Relaxed structures: Pm-3m LaMg(100) on Fm-3m ScB12(100)

9 cells of LaMg(100) on 5 of ScB12(100), with [001] along [01-3]; the film is strained by −1.6% and −1.6% in the plane and +2.3% along its normal. The learned potential PET-MAD placed the film on the substrate, for up to three pairs of terminations. DFT then relaxed up to 6 Å on each side of the interface, with the rest of the substrate held and the rest of the film rigid, and the same atoms of each slab alone.

The interface (180 B, 27 La, 27 Mg and 15 Sc atoms), relaxed in r2SCAN+rVV10:
249
Lattice="5.2314 10.4628 0 -10.4628 5.2314 0 0 0 35.84" pbc="T T F"
B -0.286 1.535 7.05
B -5.518 6.767 7.05
B -0.287 6.767 7.05
B -5.518 11.998 7.05
B -0.286 11.998 7.05
B -6.767 5.518 7.053
B -1.536 5.518 7.053
B -6.767 10.749 7.053
B -1.536 10.749 7.053
B 3.696 10.749 7.053
B -5.311 3.167 7.312
B -0.079 3.167 7.312
B -8.399 5.311 7.309
B -3.168 5.311 7.309
B 2.063 5.311 7.309
B -5.311 8.398 7.312
B -0.079 8.398 7.312
B -3.168 10.542 7.309
B 2.064 10.542 7.309
B -5.311 13.63 7.312
Sc -2.551 2.552 7.423
Sc -7.783 7.783 7.423
Sc -2.551 7.783 7.423
Sc 2.68 7.783 7.423
Sc -2.551 13.014 7.423
B -4.23 4.228 8.148
B 1.001 4.228 8.148
B -4.23 9.46 8.148
B 1.001 9.46 8.148
B -4.23 14.691 8.148
B -6.137 4.305 8.264
B -0.906 4.305 8.264
B -9.536 6.141 8.258
B -4.304 6.141 8.258
B 0.927 6.141 8.258
B -6.137 9.537 8.264
B -0.906 9.537 8.264
B 4.325 9.537 8.264
B -4.304 11.372 8.258
B 0.927 11.372 8.258
B -0.81 0.813 8.538
B -6.041 6.045 8.538
B -0.81 6.045 8.538
B -6.041 11.276 8.538
B -0.81 11.276 8.538
B -3.477 3.478 9.5
B -8.708 8.709 9.5
B -3.477 8.709 9.5
B 1.755 8.709 9.5
B -3.477 13.941 9.5
B -6.94 3.47 9.556
B -1.708 3.47 9.556
B -8.701 6.94 9.554
B -3.47 6.94 9.554
B 1.762 6.94 9.554
B -6.94 8.702 9.556
B -1.708 8.702 9.556
B 3.523 8.702 9.556
B -3.469 12.171 9.554
B 1.762 12.171 9.554
B -1.68 1.68 9.709
B -6.912 6.912 9.709
B -1.68 6.912 9.709
B -6.912 12.143 9.709
B -1.68 12.143 9.709
B -4.354 2.649 10.807
B 0.877 2.649 10.807
B -0.813 2.675 10.845
B -7.881 4.354 10.808
B -2.65 4.354 10.808
Sc -5.226 5.222 10.832
Sc 0.005 5.222 10.832
B -7.909 6.044 10.846
B -2.677 6.044 10.846
B 2.554 6.044 10.846
B -6.045 7.907 10.845
B -4.354 7.881 10.807
B -0.813 7.907 10.845
B 0.877 7.881 10.807
B -7.881 9.586 10.808
B -2.65 9.586 10.808
B 2.581 9.586 10.808
Sc -5.226 10.454 10.832
Sc 0.006 10.454 10.832
B -2.677 11.275 10.846
B 2.554 11.275 10.846
B -6.045 13.138 10.845
B -4.354 13.112 10.807
B -0.813 13.138 10.845
Sc -5.226 15.685 10.832
B -1.73 1.73 12.077
B -6.961 3.502 12.077
B -3.502 3.502 12.077
B -1.73 3.502 12.077
B 1.73 3.502 12.077
B -8.733 6.961 12.077
B -6.961 6.961 12.077
B -3.502 6.961 12.077
B -1.73 6.961 12.077
B 1.73 6.961 12.077
B -6.961 8.733 12.077
B -3.502 8.733 12.077
B -1.73 8.733 12.077
B 1.73 8.733 12.077
B 3.502 8.733 12.077
B -6.961 12.193 12.077
B -3.502 12.193 12.077
B -1.73 12.193 12.077
B 1.73 12.193 12.077
B -3.502 13.965 12.077
B -4.394 11.29 13.137
B -6.116 4.387 13.198
B -0.853 4.365 13.25
B -6.008 9.651 13.2
B -0.823 11.347 13.175
B -4.383 14.842 13.185
B -0.92 0.87 13.273
B -4.36 4.306 13.32
B 0.921 4.322 13.312
B -9.579 6.136 13.335
B -6.178 6.117 13.265
B -4.37 6.135 13.342
B -0.856 6.121 13.298
B 4.332 9.526 13.335
B 0.842 9.623 13.256
B 0.951 6.114 13.356
B -4.207 9.537 13.445
B -0.97 9.6 13.397
B -6.117 11.415 13.391
B 0.9 11.443 13.406
Sc -2.532 2.713 14.329
Sc -2.559 7.644 14.331
Sc -7.898 7.876 14.28
Sc 2.538 7.861 14.277
Sc -2.6 13.195 14.349
B -0.118 1.78 14.543
B -8.773 5.019 14.534
B -7.043 5.087 14.518
B -3.462 5.148 14.547
B -5.446 7.084 14.491
B 3.414 10.47 14.529
B -3.429 10.849 14.472
B -4.894 12.21 14.504
B -4.966 13.95 14.52
B -5.455 3.528 14.572
B -0.053 3.49 14.591
B -1.722 5.137 14.573
B 1.895 5.086 14.589
B 0.043 7.058 14.552
B -5.384 8.801 14.574
B 0.072 8.773 14.563
B -6.82 10.246 14.598
B 1.705 10.364 14.563
B -1.699 10.882 14.554
B -0.311 12.242 14.553
B -3.984 9.533 15.506
B 0.985 11.609 15.546
B -9.511 6.189 15.633
B -4.402 6.252 15.577
B 4.246 9.398 15.576
B -1.135 9.552 15.597
B -6.035 11.457 15.615
B 1.038 6.229 15.734
B -6.221 6.102 15.765
B -0.843 6.142 15.832
B -0.751 0.648 15.933
B -6.291 4.314 15.921
B -4.527 4.484 15.885
B -4.314 11.273 15.918
B -0.814 4.339 15.982
B 0.997 4.372 15.956
B 0.59 9.916 16.022
B -4.562 14.956 15.985
B -5.681 9.816 16.051
B -0.707 11.218 16.069
B -3.206 2.113 16.513
B -8.492 7.055 16.55
B 3.56 7.208 16.538
B -2.63 8.797 16.473
B -3.497 7.155 16.613
B 1.852 7.487 16.644
B 3.041 8.684 16.606
B -1.829 7.18 16.74
B -6.942 7.452 16.744
B -8.121 8.703 16.76
B -1.935 3.223 16.865
B -3.261 12.342 16.948
B -1.984 13.653 16.899
B -3.561 3.69 17.016
B -1.699 1.555 17.087
B -3.647 13.982 17.058
B 1.621 9.126 17.22
B -6.527 8.945 17.386
B -1.629 11.983 17.355
B -2.864 7.737 17.995
La -5.361 6.036 18.303
La 0.403 2.774 18.442
La -0.652 9.024 18.397
La 4.482 9.743 18.446
La -4.161 10.141 18.367
La 2.547 5.881 18.538
La -1.8 5.254 18.55
La 0.99 11.894 18.616
La -2.368 13.493 19.474
Mg -6.641 8.761 20.501
Mg -3.15 7.584 20.62
Mg -8.498 5.905 20.839
Mg 1.939 8.95 20.815
Mg -4.679 3.942 20.948
Mg -5.238 12.461 20.892
Mg -1.615 2.126 20.988
Mg 0.272 5.712 20.962
Mg -1.582 10.728 21.088
La 1.113 3.056 22.925
La -5.82 6.485 22.866
La -4.198 9.948 22.884
La 4.613 9.952 22.857
La 1.075 11.665 22.936
La -2.405 13.478 22.896
La -2.325 4.803 22.978
La 2.852 6.425 22.979
La -0.65 8.195 22.98
Mg -1.511 2.118 24.904
Mg -4.999 3.862 24.904
Mg -8.486 5.606 24.904
Mg 0.233 5.606 24.904
Mg -3.255 7.349 24.904
Mg -6.742 9.093 24.904
Mg 1.977 9.093 24.904
Mg -1.511 10.837 24.904
Mg -4.999 12.581 24.904
La 1.104 2.988 26.939
La -2.384 4.731 26.939
La -5.872 6.475 26.939
La 2.848 6.475 26.939
La -0.64 8.219 26.939
La -4.128 9.963 26.939
La 4.591 9.963 26.939
La 1.104 11.707 26.939
La -2.384 13.45 26.939
Mg -1.51 2.112 28.976
Mg -4.998 3.856 28.976
Mg -8.486 5.6 28.976
Mg 0.233 5.6 28.976
Mg -3.254 7.344 28.976
Mg -6.742 9.088 28.976
Mg 1.977 9.088 28.976
Mg -1.51 10.831 28.976
Mg -4.998 12.575 28.976

The strained slab of Pm-3m LaMg(100) alone (27 La and 27 Mg atoms), relaxed in r2SCAN+rVV10:
54
Lattice="5.2314 10.4628 0 -10.4628 5.2314 0 0 0 23.04" pbc="T T F"
La 1.072 2.828 6.523
La -2.399 4.565 6.524
La -5.878 6.304 6.523
La 2.828 6.325 6.528
La -0.654 8.06 6.525
La -4.138 9.795 6.524
La 4.569 9.807 6.528
La 1.091 11.552 6.526
La -2.387 13.297 6.524
Mg -1.528 1.959 8.435
Mg -5.008 3.702 8.433
Mg -8.501 5.45 8.424
Mg 0.215 5.449 8.427
Mg -3.268 7.187 8.425
Mg -6.761 8.929 8.415
Mg 1.957 8.939 8.43
Mg -1.527 10.679 8.425
Mg -5.006 12.422 8.418
La 1.089 2.837 10.441
La -2.398 4.581 10.443
La -5.887 6.323 10.439
La 2.835 6.321 10.434
La -0.658 8.067 10.439
La -4.147 9.809 10.436
La 4.577 9.806 10.439
La 1.085 11.553 10.442
La -2.399 13.298 10.438
Mg -1.526 1.962 12.445
Mg -5.013 3.706 12.445
Mg -8.501 5.45 12.445
Mg 0.218 5.45 12.445
Mg -3.269 7.194 12.445
Mg -6.757 8.938 12.445
Mg 1.962 8.938 12.445
Mg -1.526 10.681 12.445
Mg -5.013 12.425 12.445
La 1.089 2.832 14.48
La -2.398 4.576 14.48
La -5.886 6.32 14.48
La 2.833 6.32 14.48
La -0.655 8.063 14.48
La -4.142 9.807 14.48
La 4.577 9.807 14.48
La 1.089 11.551 14.48
La -2.398 13.295 14.48
Mg -1.525 1.957 16.517
Mg -5.013 3.701 16.517
Mg -8.5 5.444 16.517
Mg 0.219 5.444 16.517
Mg -3.269 7.188 16.517
Mg -6.756 8.932 16.517
Mg 1.963 8.932 16.517
Mg -1.525 10.676 16.517
Mg -5.013 12.42 16.517

The strained slab of Pm-3m LaMg(100) alone (27 La and 27 Mg atoms), relaxed in r2SCAN+rVV10:
54
Lattice="5.2314 10.4628 0 -10.4628 5.2314 0 0 0 23.04" pbc="T T F"
Mg -0.876 4.364 6.485
Mg -4.369 6.112 6.482
Mg -7.848 7.859 6.484
Mg 0.865 7.853 6.486
Mg -2.625 9.593 6.482
Mg -6.111 11.333 6.484
Mg 2.618 11.349 6.49
Mg -0.863 13.092 6.481
Mg -4.373 14.842 6.482
La 0.001 1.756 8.62
La -3.493 3.502 8.619
La -6.981 5.239 8.617
La 1.739 5.239 8.619
La -1.753 6.983 8.618
La -5.234 8.726 8.618
La 3.484 8.724 8.615
La -0.008 10.473 8.614
La -3.49 12.218 8.612
Mg -0.877 4.37 10.626
Mg -4.367 6.113 10.627
Mg -7.848 7.856 10.627
Mg 0.866 7.858 10.622
Mg -2.621 9.603 10.624
Mg -6.105 11.343 10.623
Mg 2.61 11.343 10.621
Mg -0.877 13.087 10.624
Mg -4.365 14.83 10.624
La -0.005 1.754 12.609
La -3.493 3.498 12.609
La -6.98 5.241 12.609
La 1.739 5.241 12.609
La -1.749 6.985 12.609
La -5.236 8.729 12.609
La 3.483 8.729 12.609
La -0.005 10.473 12.609
La -3.492 12.217 12.609
Mg -0.874 4.366 14.63
Mg -4.362 6.11 14.63
Mg -7.85 7.854 14.63
Mg 0.869 7.854 14.63
Mg -2.618 9.598 14.63
Mg -6.106 11.342 14.63
Mg 2.613 11.342 14.63
Mg -0.874 13.085 14.63
Mg -4.362 14.829 14.63
La -0.004 1.748 16.529
La -3.491 3.491 16.529
La -6.979 5.235 16.529
La 1.74 5.235 16.529
La -1.747 6.979 16.529
La -5.235 8.723 16.529
La 3.484 8.723 16.529
La -0.004 10.466 16.529
La -3.491 12.21 16.529

The interface (180 B, 27 La, 27 Mg and 15 Sc atoms), relaxed in r2SCAN+rVV10:
249
Lattice="5.2314 10.4628 0 -10.4628 5.2314 0 0 0 35.84" pbc="T T F"
B -6.221 4.23 6.805
B -0.99 4.23 6.805
B -9.46 6.223 6.809
B -4.228 6.223 6.809
B 1.003 6.223 6.809
B -6.221 9.461 6.805
B -0.99 9.461 6.805
B 4.242 9.461 6.805
B -4.228 11.454 6.809
B 1.003 11.454 6.809
B -0.583 0.58 6.903
B -4.647 4.646 6.877
B 0.585 4.646 6.877
B -5.814 5.811 6.903
B -0.583 5.811 6.903
B -4.647 9.878 6.877
B 0.585 9.878 6.877
B -5.814 11.042 6.903
B -0.583 11.042 6.903
B -4.647 15.109 6.877
B -3.256 1.967 7.633
B -1.966 3.26 7.632
B -8.488 7.198 7.633
B -3.256 7.198 7.633
B 1.975 7.198 7.633
B -7.198 8.491 7.632
B -1.966 8.491 7.632
B 3.265 8.491 7.632
B -3.256 12.429 7.633
B -1.966 13.722 7.632
B -3.641 3.64 7.847
B 1.591 3.64 7.847
B -3.641 8.871 7.847
B 1.591 8.871 7.847
B -3.641 14.103 7.847
B -1.581 1.583 7.883
B -6.812 6.814 7.883
B -1.581 6.814 7.883
B -6.812 12.046 7.883
B -1.581 12.046 7.883
B -4.374 2.583 9.048
B 0.857 2.583 9.048
B -0.845 2.667 9.05
B -7.819 4.377 9.048
B -2.588 4.377 9.048
B -7.901 6.077 9.049
B -2.67 6.077 9.049
B 2.562 6.077 9.049
B -4.374 7.814 9.048
B 0.857 7.814 9.048
B -6.076 7.898 9.05
B -0.845 7.898 9.05
B -7.819 9.608 9.048
B -2.588 9.608 9.048
B 2.644 9.608 9.048
B -2.67 11.309 9.049
B 2.562 11.309 9.049
B -4.374 13.046 9.048
B -6.076 13.129 9.05
B -0.845 13.129 9.05
Sc -5.229 5.222 9.28
Sc 0.003 5.222 9.28
Sc -5.229 10.453 9.28
Sc 0.003 10.453 9.28
Sc -5.229 15.685 9.28
B -1.742 1.743 10.304
B -6.944 3.518 10.307
B -3.479 3.48 10.325
B -1.713 3.518 10.307
B -8.748 6.945 10.308
B -3.517 6.945 10.308
B 1.715 6.945 10.308
B -6.973 6.974 10.304
B -1.741 6.974 10.304
B -8.71 8.711 10.325
B -6.944 8.75 10.307
B -3.479 8.711 10.325
B -1.713 8.75 10.307
B 1.753 8.711 10.325
B 3.518 8.75 10.307
B -6.973 12.206 10.304
B -3.517 12.177 10.308
B -1.741 12.206 10.304
B 1.714 12.177 10.308
B -3.479 13.943 10.325
B -0.886 0.886 11.518
B -6.117 4.345 11.518
B -4.345 4.345 11.518
B -0.886 4.345 11.518
B 0.886 4.345 11.518
B -9.577 6.117 11.518
B -6.117 6.117 11.518
B -4.345 6.117 11.518
B -0.886 6.117 11.518
B 0.886 6.117 11.518
B -6.117 9.577 11.518
B -4.345 9.577 11.518
B -0.886 9.577 11.518
B 0.886 9.577 11.518
B 4.345 9.577 11.518
B -6.117 11.349 11.518
B -4.345 11.349 11.518
B -0.886 11.349 11.518
B 0.886 11.349 11.518
B -4.345 14.808 11.518
B -0.008 1.808 12.717
Sc -2.548 2.618 12.687
B -8.641 5.191 12.72
B 1.819 5.173 12.745
B -0.016 7.044 12.723
Sc -2.595 7.792 12.741
Sc -7.84 7.879 12.737
Sc 2.596 7.883 12.747
B 3.416 10.494 12.728
Sc -2.668 13.079 12.748
B -5.197 13.882 12.733
B -5.374 3.44 12.801
B 0.012 3.482 12.771
B -6.952 5.189 12.831
B -3.448 5.239 12.753
B -1.757 5.173 12.76
B -5.304 6.969 12.826
B -5.277 8.675 12.78
B -0.001 8.732 12.804
B -6.959 10.469 12.804
B 1.724 10.511 12.833
B -3.449 10.564 12.798
B -1.745 10.556 12.834
B -5.202 12.193 12.816
B -0.085 12.194 12.86
B -0.881 0.9 13.923
B -4.266 4.208 13.91
B -9.527 6.138 13.876
B -0.869 6.115 13.928
B 0.938 6.167 13.881
B 4.315 9.55 13.892
B -4.321 14.8 13.941
B 0.938 4.369 14.022
B -4.275 9.529 13.96
B -0.807 4.364 14.053
B -4.389 5.999 14.056
B -6.087 9.563 14.081
B -0.885 9.592 14.091
B 0.887 9.574 14.116
B -6.091 11.341 14.119
B -6.061 4.372 14.198
B -6.156 6.119 14.156
B 0.838 11.338 14.205
B -4.327 11.351 14.152
B -0.932 11.371 14.218
B -3.309 3.343 15.028
B 1.791 7.051 15.035
B -3.369 8.562 15.025
B -1.764 6.902 15.075
B -8.673 6.997 15.074
B 3.435 8.698 15.08
B -1.709 1.728 15.16
B -3.482 14.011 15.215
B -1.583 3.5 15.297
B 1.739 3.512 15.285
B -3.53 6.814 15.279
B -1.641 8.67 15.33
B -6.885 8.807 15.411
B 1.668 8.788 15.425
B -6.908 12.181 15.388
B 1.709 12.089 15.544
B -3.592 12.222 15.546
B -6.933 3.603 15.601
B -6.92 6.892 15.554
B -1.678 12.11 15.667
Sc -0.005 0.07 15.991
Sc 0.044 5.139 16.212
Sc -5.057 5.213 16.228
Sc -5.246 10.476 16.219
B -0.837 7.471 16.342
Sc -0.133 10.291 16.277
B 0.929 2.354 16.421
B -2.728 4.257 16.38
B 2.283 6.204 16.383
B -5.826 7.9 16.434
B -0.841 2.381 16.515
B -4.054 3.051 16.505
B -2.468 6.09 16.475
B -8.317 6.233 16.548
B 0.952 7.461 16.483
B -4.105 7.998 16.503
B -2.87 9.306 16.483
B 2.967 9.519 16.513
B -7.937 9.717 16.496
B 2.963 11.304 16.519
B -6.212 13.478 16.526
B -8.31 4.461 16.636
B -2.771 10.995 16.597
B -0.491 13.187 16.601
B -4.446 13.541 16.582
La -2.448 12.877 18.399
La 1.272 11.939 18.709
La -6.758 6.174 18.753
La 2.764 6.397 18.867
La -1.004 7.912 18.89
La 0.906 2.755 19.04
La -2.531 4.495 19.009
La -4.08 9.46 19.008
La 4.566 9.573 18.977
Mg 1.682 9.018 20.907
Mg -5.28 3.735 20.973
Mg 0.131 5.419 20.957
Mg -3.635 6.953 21.009
Mg -6.871 8.88 21.011
Mg -1.507 10.699 20.962
Mg -4.987 12.261 20.985
Mg -1.651 1.848 21.097
Mg -8.697 5.258 21.14
La 2.693 6.31 22.934
La -0.869 7.984 22.944
La 0.951 2.789 23.001
La -2.534 4.495 23.005
La -4.232 9.704 23.003
La 4.359 9.685 23
La 0.951 11.537 23.04
La -2.53 13.202 23.042
La -6.08 6.28 23.067
Mg -1.682 1.897 24.992
Mg -5.169 3.641 24.992
Mg -8.657 5.385 24.992
Mg 0.062 5.385 24.992
Mg -3.426 7.129 24.992
Mg -6.913 8.873 24.992
Mg 1.806 8.873 24.992
Mg -1.682 10.616 24.992
Mg -5.169 12.36 24.992
La 0.933 2.767 27.027
La -2.555 4.511 27.027
La -6.042 6.255 27.027
La 2.677 6.255 27.027
La -0.811 7.999 27.027
La -4.298 9.742 27.027
La 4.421 9.742 27.027
La 0.933 11.486 27.027
La -2.554 13.23 27.027
Mg -1.681 1.892 29.064
Mg -5.169 3.635 29.064
Mg -8.656 5.379 29.064
Mg 0.063 5.379 29.064
Mg -3.425 7.123 29.064
Mg -6.912 8.867 29.064
Mg 1.807 8.867 29.064
Mg -1.681 10.611 29.064
Mg -5.169 12.354 29.064
